Relaxed structures from a DFT study of a vacancy of O next to interstitial H in HfZrO4 (Pc); polar orthorhombic phase, Hf and Zr in alternate (001) planes, at a 4-fold site of O

They can include metastable forms, forms that only their symmetry keeps from distorting, and reference structures, such as a clean host or a free molecule. Many lattices were held, and may come from another functional. Learned potentials proposed many of the starting structures, and made any amorphous part.

A supercell with the defect (1 H, 16 Hf, 63 O and 16 Zr atoms, charge -1), relaxed in r2SCAN:
96
Lattice="10.5309 0 -0.0159 -0.0154 5.0511 10.1562 5.2654 -10.1022 -0.008" pbc="T T T"
Hf 13.349 -6.219 -0.014
Hf 5.43 -3.874 0.005
Hf 10.796 -3.818 -0.007
Hf 8.084 -1.165 -0.007
O 9.3 -4.841 1.089
O 6.657 -5.239 1.265
O 11.962 -5.222 1.273
O 4.048 -4.855 1.267
O 1.42 -0.183 1.25
O 6.676 -0.18 1.258
O 4.053 0.204 1.255
O 9.303 0.214 1.254
O 5.946 -7.938 1.79
O 11.214 -7.926 1.808
O 8.578 -7.198 1.846
O 13.84 -7.205 1.82
O 5.931 -2.88 1.819
O 11.228 -2.876 1.845
O 3.311 -2.153 1.817
O 8.568 -2.136 1.834
Zr 5.104 -6.242 2.538
Zr 10.356 -6.204 2.482
Zr 7.726 -3.866 2.492
Zr 5.096 -1.174 2.547
Zr 10.36 -1.166 2.52
Zr 2.469 1.198 2.541
Zr 7.729 1.192 2.539
Zr 13.007 -3.863 2.562
O 9.111 -4.86 3.747
O 6.489 -5.247 3.803
O 11.735 -5.231 3.818
O 3.855 -4.872 3.829
O 1.217 -0.193 3.819
O 6.481 -0.179 3.815
O 3.849 0.193 3.819
O 9.12 0.195 3.812
O 7.154 -2.866 4.328
O 9.812 -2.19 4.322
O 7.166 -7.922 4.355
O 9.818 -7.24 4.354
O 15.077 -7.245 4.358
O 12.448 -2.865 4.395
O 4.529 -2.189 4.369
O 7.181 2.184 4.379
Hf 8.079 -6.234 5.038
Hf 13.34 -6.242 5.097
Hf 5.432 -3.887 5.062
Hf 10.691 -3.85 5.094
Hf 2.79 -1.153 5.089
Hf 8.069 -1.193 5.058
Hf 5.452 1.18 5.095
Hf 10.696 1.159 5.087
O 6.679 -5.252 6.308
O 11.945 -5.243 6.333
O 9.319 -4.918 6.291
O 14.572 -4.851 6.323
O 6.673 -0.253 6.343
O 11.946 -0.158 6.323
O 4.049 0.188 6.338
O 9.279 0.175 6.334
O 8.595 -2.279 6.765
O 5.926 -2.912 6.891
O 11.178 -2.893 6.923
O 3.304 -2.144 6.91
O 5.962 2.129 6.919
O 0.703 2.189 6.88
O 3.325 2.867 6.882
O 8.599 2.885 6.914
Zr 10.386 -6.261 7.584
Zr 15.611 -6.242 7.595
Zr 7.733 -3.898 7.565
Zr 12.967 -3.846 7.597
Zr 5.102 -1.188 7.606
Zr 2.467 1.169 7.604
Zr 10.25 -1.128 7.727
Zr 7.792 1.069 7.693
H 9.631 0.749 8.61
O 6.503 -5.263 8.875
O 11.763 -5.267 8.886
O 9.14 -4.838 8.868
O 14.379 -4.834 8.873
O 6.439 -0.198 8.931
O 11.789 -0.219 8.933
O 3.854 0.198 8.896
O 7.153 -2.905 9.405
O 1.951 2.203 9.446
O 12.431 -2.875 9.458
O 4.533 -2.188 9.457
O 9.787 -2.143 9.51
O 7.254 2.112 9.517
O 4.568 2.885 9.451
O 9.858 2.969 9.535
Hf 5.418 -3.905 10.127
Hf 10.704 -3.878 10.138
Hf 7.973 -1.214 10.1
Hf 2.816 3.911 10.146

A supercell with the defect (1 H, 16 Hf, 63 O and 16 Zr atoms, charge -1), relaxed in HSE06:
96
Lattice="10.5309 0 -0.0159 -0.0154 5.0511 10.1562 5.2654 -10.1022 -0.008" pbc="T T T"
Hf 10.719 -8.926 -0.007
Hf 13.346 -6.221 -0.006
Hf 5.431 -3.871 0.014
Hf 10.797 -3.814 0.002
Hf 8.085 -1.172 0.003
Hf 2.83 -1.146 0.001
O 9.315 -4.855 1.096
O 6.669 -5.227 1.271
O 11.972 -5.21 1.282
O 4.059 -4.867 1.272
O 1.432 -0.169 1.257
O 6.689 -0.168 1.265
O 4.065 0.189 1.261
O 9.315 0.202 1.262
O 5.955 -7.921 1.779
O 11.224 -7.911 1.798
O 8.59 -7.215 1.834
O 13.85 -7.219 1.809
O 5.942 -2.863 1.805
O 11.24 -2.858 1.832
O 3.322 -2.169 1.806
O 8.58 -2.153 1.823
Zr 5.099 -6.243 2.547
Zr 10.352 -6.206 2.494
Zr 7.72 -3.863 2.504
Zr 10.357 -1.166 2.532
Zr 2.464 1.205 2.548
Zr 7.726 1.194 2.548
Zr 13.001 -3.862 2.573
Zr 5.092 -1.177 2.556
O 9.089 -4.876 3.747
O 6.469 -5.235 3.807
O 11.715 -5.214 3.821
O 3.838 -4.883 3.833
O 1.2 -0.179 3.822
O 6.464 -0.166 3.818
O 3.831 0.18 3.818
O 9.103 0.181 3.815
O 7.157 -7.909 4.339
O 9.81 -7.25 4.341
O 15.069 -7.255 4.344
O 7.145 -2.856 4.315
O 9.803 -2.201 4.311
O 12.438 -7.907 4.358
O 12.439 -2.852 4.381
O 4.521 -2.2 4.354
Hf 8.079 -6.238 5.049
Hf 13.342 -6.248 5.111
Hf 5.43 -3.882 5.072
Hf 10.693 -3.841 5.11
Hf 2.79 -1.156 5.096
Hf 8.066 -1.199 5.069
Hf 5.452 1.187 5.104
Hf 10.695 1.166 5.097
O 6.695 -5.239 6.315
O 11.96 -5.231 6.343
O 9.333 -4.93 6.298
O 14.588 -4.866 6.331
O 6.682 -0.242 6.35
O 11.962 -0.142 6.326
O 4.061 0.177 6.343
O 9.288 0.163 6.338
O 8.606 -2.296 6.757
O 5.937 -2.896 6.879
O 11.193 -2.878 6.915
O 3.316 -2.159 6.897
O 5.974 2.146 6.905
O 0.715 2.203 6.871
O 3.338 2.851 6.871
O 8.614 2.869 6.903
Zr 10.387 -6.264 7.595
Zr 15.61 -6.247 7.607
Zr 7.729 -3.896 7.577
Zr 12.968 -3.842 7.61
Zr 5.098 -1.191 7.614
Zr 2.467 1.172 7.612
Zr 10.243 -1.128 7.739
Zr 7.794 1.065 7.699
H 9.646 0.758 8.592
O 6.489 -5.251 8.879
O 11.749 -5.257 8.891
O 9.125 -4.852 8.871
O 14.366 -4.846 8.878
O 6.429 -0.189 8.933
O 11.779 -0.213 8.939
O 3.842 0.187 8.897
O 7.141 -2.893 9.391
O 12.423 -2.867 9.447
O 4.523 -2.198 9.441
O 1.942 2.212 9.43
O 4.561 2.873 9.436
O 9.776 -2.156 9.497
O 7.248 2.121 9.499
O 9.851 2.962 9.523
Hf 5.416 -3.9 10.136
Hf 7.972 -1.216 10.102

A supercell with the defect (1 H, 16 Hf, 63 O and 16 Zr atoms, charge -1), relaxed in PBEsol:
96
Lattice="10.5309 0 -0.0159 -0.0154 5.0511 10.1562 5.2654 -10.1022 -0.008" pbc="T T T"
Hf 13.354 -6.22 -0.014
Hf 5.432 -3.873 0.004
Hf 10.801 -3.824 -0.01
Hf 8.086 -1.167 -0.008
O 9.302 -4.842 1.103
O 6.659 -5.237 1.274
O 11.964 -5.222 1.28
O 4.051 -4.856 1.275
O 1.421 -0.182 1.259
O 6.677 -0.178 1.263
O 4.054 0.203 1.263
O 9.305 0.21 1.261
O 5.952 -7.933 1.786
O 11.22 -7.92 1.803
O 8.582 -7.203 1.839
O 13.847 -7.21 1.817
O 5.938 -2.874 1.814
O 11.234 -2.87 1.838
O 3.318 -2.157 1.812
O 8.575 -2.142 1.828
Zr 5.103 -6.24 2.538
Zr 10.352 -6.201 2.48
Zr 7.725 -3.866 2.495
Zr 5.095 -1.173 2.544
Zr 10.36 -1.165 2.521
Zr 2.467 1.197 2.541
Zr 7.727 1.19 2.537
Zr 13.005 -3.864 2.56
O 6.487 -5.246 3.808
O 11.733 -5.232 3.821
O 3.853 -4.871 3.831
O 9.109 -4.859 3.753
O 1.215 -0.193 3.823
O 6.479 -0.18 3.818
O 3.848 0.194 3.822
O 9.118 0.196 3.816
O 7.166 -7.924 4.349
O 9.817 -7.238 4.345
O 7.155 -2.867 4.324
O 9.811 -2.187 4.318
O 12.446 -7.921 4.364
O 15.078 -7.241 4.352
O 12.449 -2.866 4.386
O 4.529 -2.187 4.362
Hf 8.078 -6.234 5.038
Hf 13.34 -6.24 5.094
Hf 5.432 -3.885 5.062
Hf 10.692 -3.85 5.094
Hf 2.791 -1.154 5.088
Hf 8.07 -1.192 5.058
Hf 5.449 1.181 5.09
Hf 10.695 1.161 5.088
O 6.677 -5.25 6.316
O 11.943 -5.242 6.339
O 9.316 -4.917 6.299
O 14.57 -4.85 6.331
O 6.67 -0.249 6.349
O 11.943 -0.16 6.332
O 4.047 0.189 6.345
O 9.274 0.18 6.343
O 8.598 -2.276 6.768
O 5.931 -2.905 6.888
O 11.184 -2.887 6.917
O 3.31 -2.148 6.907
O 5.964 2.134 6.914
O 0.705 2.192 6.878
O 3.328 2.863 6.879
O 8.6 2.882 6.907
Zr 10.381 -6.257 7.584
Zr 15.605 -6.24 7.594
Zr 7.729 -3.895 7.563
Zr 12.963 -3.847 7.596
Zr 5.1 -1.185 7.607
Zr 2.463 1.169 7.604
Zr 10.254 -1.124 7.722
Zr 7.774 1.08 7.68
H 9.601 0.696 8.628
O 6.499 -5.265 8.88
O 11.759 -5.266 8.889
O 9.138 -4.835 8.871
O 14.376 -4.837 8.877
O 6.443 -0.205 8.939
O 11.793 -0.222 8.938
O 3.855 0.199 8.899
O 7.156 -2.908 9.402
O 4.534 -2.188 9.449
O 1.953 2.201 9.44
O 4.567 2.887 9.443
O 12.432 -2.876 9.451
O 9.789 -2.135 9.502
O 7.25 2.111 9.505
O 9.85 2.956 9.514
Hf 5.42 -3.906 10.127
Hf 10.704 -3.875 10.137
Hf 7.974 -1.215 10.104
Hf 2.817 3.912 10.145

A supercell with the defect (1 H, 16 Hf, 63 O and 16 Zr atoms, charge -1), relaxed in RPBE:
96
Lattice="10.5309 0 -0.0159 -0.0154 5.0511 10.1562 5.2654 -10.1022 -0.008" pbc="T T T"
Hf 5.429 -3.876 -0.004
O 9.281 -4.827 1.088
O 1.405 -0.198 1.248
O 9.287 0.223 1.248
O 6.641 -5.254 1.259
O 11.945 -5.237 1.267
O 4.032 -4.842 1.264
O 6.658 -0.194 1.252
O 4.037 0.218 1.252
O 5.934 -7.952 1.811
O 11.203 -7.938 1.825
O 13.829 -7.195 1.838
O 5.919 -2.892 1.839
O 3.299 -2.142 1.837
O 8.567 -7.184 1.866
O 11.212 -2.89 1.86
O 8.557 -2.125 1.852
Zr 5.101 -6.239 2.528
Zr 10.354 -6.203 2.474
Zr 7.725 -3.872 2.478
Zr 13 -3.868 2.548
Zr 5.092 -1.169 2.536
Zr 10.359 -1.163 2.51
Zr 2.466 1.196 2.53
Zr 7.724 1.186 2.527
O 9.126 -4.84 3.74
O 6.503 -5.262 3.792
O 11.748 -5.249 3.808
O 3.866 -4.856 3.817
O 1.229 -0.208 3.808
O 6.493 -0.196 3.806
O 3.862 0.211 3.81
O 9.131 0.212 3.803
O 7.175 -2.889 4.342
O 9.831 -2.166 4.338
O 9.838 -7.219 4.37
O 15.097 -7.221 4.372
O 12.467 -2.887 4.407
O 4.549 -2.166 4.385
O 1.92 2.158 4.378
O 7.199 2.163 4.388
Hf 8.079 -6.232 5.029
Hf 8.069 -1.191 5.048
Hf 13.339 -6.239 5.085
Hf 5.434 -3.887 5.051
Hf 10.691 -3.853 5.084
Hf 2.789 -1.152 5.078
Hf 5.455 1.178 5.088
Hf 10.697 1.158 5.077
O 6.663 -5.265 6.304
O 11.929 -5.255 6.328
O 9.302 -4.905 6.29
O 14.555 -4.837 6.318
O 6.661 -0.262 6.34
O 11.926 -0.177 6.324
O 4.033 0.202 6.335
O 9.266 0.19 6.334
O 8.583 -2.263 6.788
O 5.915 -2.923 6.911
O 11.167 -2.901 6.941
O 3.293 -2.133 6.929
O 5.956 2.117 6.941
O 0.695 2.18 6.894
O 3.314 2.877 6.902
O 8.585 2.896 6.932
Zr 10.382 -6.261 7.573
Zr 15.605 -6.237 7.58
Zr 7.729 -3.9 7.556
Zr 12.962 -3.849 7.584
Zr 5.097 -1.184 7.594
Zr 2.459 1.164 7.594
Zr 10.248 -1.12 7.716
Zr 7.793 1.068 7.691
H 9.635 0.749 8.587
O 6.512 -5.281 8.865
O 11.773 -5.284 8.875
O 9.15 -4.824 8.858
O 14.388 -4.823 8.862
O 6.448 -0.213 8.918
O 11.792 -0.233 8.92
O 3.862 0.211 8.886
O 7.177 -2.928 9.424
O 12.449 -2.896 9.47
O 4.553 -2.17 9.47
O 9.808 -2.117 9.522
O 7.277 2.083 9.537
O 1.969 2.179 9.462
O 4.588 2.906 9.466
O 9.869 2.977 9.535
Hf 5.42 -3.907 10.117
Hf 10.702 -3.879 10.125
Hf 7.978 -1.206 10.086
Hf 13.335 -1.169 10.134
Hf 10.771 1.225 10.133
Hf 2.814 3.911 10.136
Hf 8.068 3.886 10.138
